Relaxed structures from a DFT study of the aqueous equilibrium [LaF3(H2O)5] ⇌ [LaF3(OH)(H2O)3]⁻ + H2O + H⁺

They can include metastable forms and fragments. Learned potentials proposed many of the starting structures.

A dissolved species (3 F, 6 H, 1 La and 3 O atoms, singlet), relaxed in B3LYP-D4 in a continuum of water:
13
pbc="F F F"
La -0.954 0.429 0.82
F -0.233 0.854 2.969
F -1.946 2.41 0.177
F -2.757 -0.951 1.237
O -0.985 -0.926 -1.52
O 1.104 1.607 -0.482
O 1.106 -1.324 0.89
H 0.899 2.278 -1.152
H -0.192 -0.872 -2.077
H 1.5 -1.574 0.038
H 1.861 -1.126 1.467
H -1.21 -1.869 -1.494
H 1.806 1.064 -0.872

A dissolved species (3 F, 8 H, 1 La and 4 O atoms, singlet), relaxed in B3LYP-D4 in a continuum of water:
16
pbc="F F F"
La -0.439 0.479 1.011
F -1.915 2.219 0.705
F -1.828 -1.337 1.592
F -0.06 1 3.228
O 2.216 0.918 1.054
O 0.377 1.421 -1.387
O 0.799 -1.595 -0.231
O -2.392 -0.725 -0.899
H 2.688 0.721 0.229
H 2.723 0.465 1.747
H -0.338 1.752 -1.954
H 0.837 0.759 -1.926
H 0.203 -2.186 -0.719
H 1.486 -1.351 -0.871
H -1.953 -1.316 -1.529
H -2.404 -1.223 -0.049

A dissolved species (3 F, 4 H, 1 La and 2 O atoms, singlet), relaxed in B3LYP-D4 in a continuum of water:
10
pbc="F F F"
La 0.725 0.85 -0.296
F -0.43 2.639 -1.165
F 1.714 0.18 -2.257
F 2.387 1.757 0.993
O -1.536 0.29 0.996
O 0.633 -1.798 0.132
H -2.103 -0.405 0.627
H -2.128 1.044 1.148
H -0.208 -2.193 0.413
H 0.947 -2.365 -0.591

A dissolved species (3 F, 4 H, 1 La and 2 O atoms, singlet), relaxed in B3LYP-D4 in a continuum of water:
10
pbc="F F F"
La 0.772 0.889 -0.387
F -0.256 2.927 -0.679
F 1.467 0.214 -2.464
F 2.556 1.325 0.987
O -1.658 0.283 0.503
O 0.769 -1.691 0.422
H -1.991 -0.61 0.321
H -2.383 0.882 0.264
H 0.412 -2.325 -0.221
H 0.312 -1.895 1.253

A dissolved species (3 F, 6 H, 1 La and 3 O atoms, singlet), relaxed in B3LYP-D4 in a continuum of water:
13
pbc="F F F"
La 0.095 -0.378 -1.265
F 0.123 -2.643 -1.693
F -1.556 0.219 -2.764
F 1.959 0.25 -2.466
O -1.83 0.562 0.38
O 1.2 1.501 0.324
O 0.473 -1.46 1.186
H 0.323 -0.881 1.951
H 0.955 1.454 1.261
H -1.567 0.769 1.291
H 2.169 1.549 0.321
H -0.008 -2.277 1.391
H -2.335 1.335 0.082

A dissolved species (3 F, 6 H, 1 La and 3 O atoms, singlet), relaxed in B3LYP-D4 in a continuum of water:
13
pbc="F F F"
La 0.128 -0.512 -1.259
F -0.654 -2.648 -1.641
F -0.93 0.798 -2.834
F 2.342 -0.698 -1.878
O -1.936 0.216 0.311
O 1.082 1.711 -0.012
O 0.659 -1.38 1.255
H 1.02 -0.708 1.855
H 0.543 2.071 0.71
H -1.78 0.213 1.269
H 1.982 1.666 0.346
H -0.072 -1.786 1.747
H -2.385 1.057 0.131

A dissolved species (3 F, 6 H, 1 La and 3 O atoms, singlet), relaxed in B3LYP-D4 in a continuum of water:
13
pbc="F F F"
La -0.635 0.789 0.901
F -1.61 -0.316 2.677
F 0.697 2.356 1.948
F -2.335 2.053 -0.013
O 0.291 1.049 -1.623
O -1.135 -1.55 -0.331
O 1.702 -0.565 0.813
H 0.817 0.319 -1.986
H -0.363 1.253 -2.309
H -1.1 -2.367 0.19
H -0.63 -1.743 -1.137
H 2.519 -0.044 0.755
H 1.781 -1.235 0.115

A dissolved species (3 F, 8 H, 1 La and 4 O atoms, singlet), relaxed in B3LYP-D4 in a continuum of water:
16
pbc="F F F"
La 0.551 0.206 0.039
F -0.681 0.732 1.993
F 0.522 2.019 -1.39
F 2.499 -1.043 0.04
O 0.005 -0.989 -2.296
O -2.318 0.364 -0.038
O -0.522 -2.249 0.483
O 2.259 1.769 1.409
H -0.467 -0.455 -2.955
H 1.916 2.648 1.633
H -0.153 -2.711 1.252
H -2.078 0.615 0.883
H -1.478 -2.218 0.648
H -0.514 -1.805 -2.215
H 3.104 1.938 0.962
H -2.647 1.179 -0.446

A dissolved species (3 F, 4 H, 1 La and 2 O atoms, singlet), relaxed in B3LYP-D4 in a continuum of water:
10
pbc="F F F"
La 0.959 0.238 -0.75
F 2.536 1.744 -0.01
F 0.179 1.127 -2.715
F 2.082 -1.74 -1.033
O -1.361 -1.145 -0.66
O -0.257 0.846 1.52
H -1.426 -1.837 0.017
H -2.161 -0.609 -0.542
H -0.836 0.182 1.926
H 0.284 1.194 2.246

A dissolved species (3 F, 6 H, 1 La and 3 O atoms, singlet), relaxed in B3LYP-D4 in a continuum of water:
13
pbc="F F F"
La -0.924 0.332 0.849
F -0.025 1.603 2.552
F -2.628 1.654 0.024
F -1.971 -1.405 1.948
O -1.112 -0.685 -1.639
O 1.043 1.575 -0.544
O 1.08 -1.471 0.617
H 1.838 1.836 -0.054
H -1.391 -0.112 -2.37
H 1.098 -2.158 1.302
H 1.972 -1.09 0.621
H -0.354 -1.183 -1.983
H 1.374 1.103 -1.324

A dissolved species (3 F, 4 H, 1 La and 2 O atoms, singlet), relaxed in B3LYP-D4 in a continuum of water:
10
pbc="F F F"
La -0.03 -0.032 -0.036
F -0.219 2.189 0.528
F -0.275 -0.597 -2.251
F 0.658 -1.636 1.467
O 2.561 0.491 -0.322
O -2.521 -0.339 0.826
H 3.128 -0.249 -0.594
H 2.8 1.222 -0.914
H -3.223 0.189 0.413
H -2.88 -1.239 0.882

A dissolved species (3 F, 10 H, 1 La and 5 O atoms, singlet), relaxed in B3LYP-D4 in a continuum of water:
19
pbc="F F F"
La -0.676 -0.362 -0.042
F -1.849 -0.993 1.843
F -0.371 1.695 -1.328
F -2.285 -1.321 -1.453
O 0.296 1.341 1.823
O 0.235 -2.113 -1.926
O 1.936 0.543 -0.958
O 1.146 -1.957 1.096
O -2.617 1.649 0.017
H -0.68 -2.132 -2.269
H 1.186 1.676 1.629
H 2.471 0.943 -0.256
H 1.365 -1.744 2.017
H -2.641 2.145 0.85
H 0.354 0.985 2.723
H 0.769 -1.723 -2.635
H 1.301 1.246 -1.231
H -1.939 2.098 -0.534
H 2 -1.976 0.635

A dissolved species with 12 outer waters (3 F, 34 H, 1 La and 17 O atoms, singlet), relaxed in B3LYP-D4 in a continuum of water:
55
pbc="F F F"
La -0.651 -0.548 -0.322
F -2.105 -1.505 1.372
F -0.801 1.151 -2.046
F -2.042 -1.795 -1.777
O -0.345 1.142 1.836
O 1.01 -1.596 -2.202
O 1.833 0.496 -0.164
O 0.797 -2.255 1.08
O -2.925 0.92 -0.233
H 0.459 -1.817 -2.992
H 0.138 1.929 1.504
H 1.764 1.43 0.128
H 1.185 -1.715 1.807
H -3.154 1.097 0.702
H 0.31 0.638 2.376
H 1.669 -0.928 -2.508
H 2.294 0.523 -1.031
H -2.744 1.784 -0.635
H 1.542 -2.642 0.567
O 0.29 -2.009 5.08
H 0.035 -1.517 5.875
H -0.569 -2.23 4.625
O -0.914 -1.944 -4.145
H -0.845 -1.012 -4.442
H -1.461 -1.901 -3.317
O 0.423 3.467 -1.997
H 1.069 3.329 -2.716
H -0.091 2.618 -2.001
O 1.417 -0.531 3.138
H 2.315 -0.252 3.372
H 1.061 -1.021 3.928
O -3.598 -0.506 4.991
H -3.394 0.046 4.196
H -3.115 -0.089 5.72
O -2.993 0.667 2.581
H -2.785 -0.216 2.18
H -2.107 1.087 2.563
O 2.517 -3.371 -0.769
H 3.435 -3.062 -0.809
H 2.025 -2.794 -1.404
O 2.866 0.352 -2.721
H 2.579 1.077 -3.333
H 3.774 0.123 -2.967
O 1.798 2.302 -4.272
H 2.24 2.584 -5.087
H 0.977 1.828 -4.556
O -2.043 -2.557 3.817
H -2.023 -2.217 2.888
H -2.633 -1.927 4.288
O 1.194 3.102 0.567
H 0.976 3.362 -0.368
H 1.793 3.78 0.911
O -0.515 0.846 -4.597
H -0.696 0.976 -3.623
H -1.236 1.3 -5.058

A dissolved species with 12 outer waters (3 F, 34 H, 1 La and 17 O atoms, singlet), relaxed in B3LYP-D4 in a continuum of water:
55
pbc="F F F"
La -0.291 -0.54 0.652
F -1.371 -1.851 2.288
F -0.772 1.543 -0.584
F -2.004 -1.349 -0.844
O 0.596 1.195 2.528
O 0.936 -2.357 -0.834
O 2.07 0.498 -0.327
O 1.628 -1.822 2.038
O -2.57 0.817 1.36
H 0.255 -3.011 -1.111
H 1.25 1.825 2.146
H 2.208 1.377 0.102
H 1.685 -1.461 2.949
H -2.419 1.241 2.236
H 1.053 0.697 3.244
H 1.277 -1.987 -1.687
H 1.9 0.693 -1.266
H -2.421 1.522 0.707
H 2.514 -1.687 1.631
O 2.175 2.86 1.049
H 1.444 3.427 0.684
H 2.914 3.446 1.265
O 1.678 -1.356 -3.282
H 0.995 -1.864 -3.771
H 1.295 -0.458 -3.191
O -1.729 1.78 3.796
H -1.865 2.663 4.17
H -0.824 1.777 3.397
O -0.033 3.982 -0.003
H -0.63 4.342 0.669
H -0.389 3.078 -0.214
O -1.302 -0.881 4.721
H -1.568 0.05 4.58
H -1.376 -1.288 3.815
O 3.922 -1.3 0.56
H 4.646 -0.83 0.999
H 3.371 -0.595 0.143
O 0.487 1.138 -2.811
H 0.654 1.956 -3.301
H 0.003 1.398 -1.979
O -1.311 -3.774 -1.73
H -1.121 -3.59 -2.674
H -1.705 -2.93 -1.402
O -0.595 -2.707 -4.268
H -1.122 -1.893 -4.055
H -0.835 -2.953 -5.174
O -1.807 -0.467 -3.319
H -1.035 0.137 -3.287
H -1.915 -0.776 -2.381
O 1.372 -0.559 4.492
H 1.863 -0.467 5.321
H 0.418 -0.709 4.733
O -4.055 0.952 -4.047
H -3.249 0.433 -3.804
H -4.295 0.634 -4.93

A dissolved species with 12 outer waters (3 F, 30 H, 1 La and 15 O atoms, singlet), relaxed in B3LYP-D4 in a continuum of water:
49
pbc="F F F"
La -0.809 0.824 0.764
F -0.116 0.948 3.007
F -1.697 2.987 0.712
F -2.576 -0.631 1.224
O -1.276 0.074 -1.734
O 1.45 1.52 -0.453
O 0.775 -1.377 0.783
H 1.319 1.425 -1.427
H -0.592 0.478 -2.319
H 1.668 -1.127 0.453
H 0.905 -1.497 1.761
H -1.345 -0.884 -1.987
H 2.202 0.93 -0.21
O -0.042 4.069 -2.768
H 0.52 4.251 -1.98
H -0.963 4.013 -2.404
O -1.556 -2.544 -2.356
H -1.097 -3.026 -1.624
H -1.081 -2.794 -3.163
O 3.305 -0.353 0.315
H 4.006 -0.728 -0.238
H 3.56 -0.532 1.258
O 0.643 1.495 -3.06
H 1.139 1.318 -3.873
H 0.392 2.462 -3.073
O -0.918 -3.129 4.2
H -0.615 -4.033 4.378
H -1.427 -3.189 3.346
O 3.684 -0.857 2.957
H 4.249 -1.617 3.163
H 2.774 -1.129 3.228
O -2.285 -3.169 1.851
H -1.652 -3.475 1.167
H -2.429 -2.212 1.627
O -2.533 3.834 -1.645
H -2.945 3.023 -2.022
H -2.25 3.557 -0.737
O -3.557 1.391 -2.542
H -2.761 0.862 -2.288
H -3.622 1.301 -3.504
O 1.512 4.282 -0.438
H 2.414 4.614 -0.565
H 1.607 3.305 -0.353
O 1.034 -1.345 3.487
H 0.567 -0.469 3.446
H 0.376 -2.004 3.818
O -0.367 -3.624 -0.157
H 0.248 -4.372 -0.196
H 0.161 -2.846 0.165

A dissolved species with 12 outer waters (3 F, 30 H, 1 La and 15 O atoms, singlet), relaxed in B3LYP-D4 in a continuum of water:
49
pbc="F F F"
La -0.614 0.967 1.534
F 0.067 1.452 3.77
F -1.577 2.795 0.426
F -2.655 -0.145 2.017
O -0.658 -0.133 -0.815
O 1.557 2.312 0.616
O 1.41 -0.738 1.603
H 1.254 2.893 -0.119
H 0.071 0.127 -1.433
H 2.071 -0.506 0.908
H 1.845 -0.59 2.48
H -0.697 -1.118 -0.909
H 2.195 1.67 0.227
O -0.707 -2.849 -1.199
H -0.315 -3.097 -0.323
H -1.673 -3.017 -1.108
O 0.183 -3.234 1.36
H -0.735 -3.084 1.695
H 0.643 -2.373 1.48
O 2.982 0.218 -0.436
H 2.505 0.185 -1.306
H 3.927 0.128 -0.627
O -2.475 -2.813 2.039
H -2.556 -1.831 2.097
H -2.874 -3.023 1.169
O 1.387 0.237 -2.587
H 1.127 1.03 -3.116
H 1.147 -0.578 -3.089
O 0.517 2.567 -3.701
H 1.172 3.097 -4.179
H 0.357 3.054 -2.856
O 0.659 -2.24 -3.52
H 0.139 -2.519 -2.729
H 0.041 -2.301 -4.264
O -3.41 -2.961 -0.646
H -3.583 -1.984 -0.688
H -4.155 -3.392 -1.091
O 2.153 -0.131 4.159
H 2.945 0.422 4.241
H 1.395 0.506 4.133
O 0.136 3.771 -1.258
H -0.612 3.474 -0.668
H 0.134 4.739 -1.227
O 1.808 3.469 3.168
H 1.865 3.178 2.234
H 1.174 2.821 3.543
O -3.54 -0.235 -0.535
H -3.375 -0.175 0.434
H -2.656 -0.046 -0.907
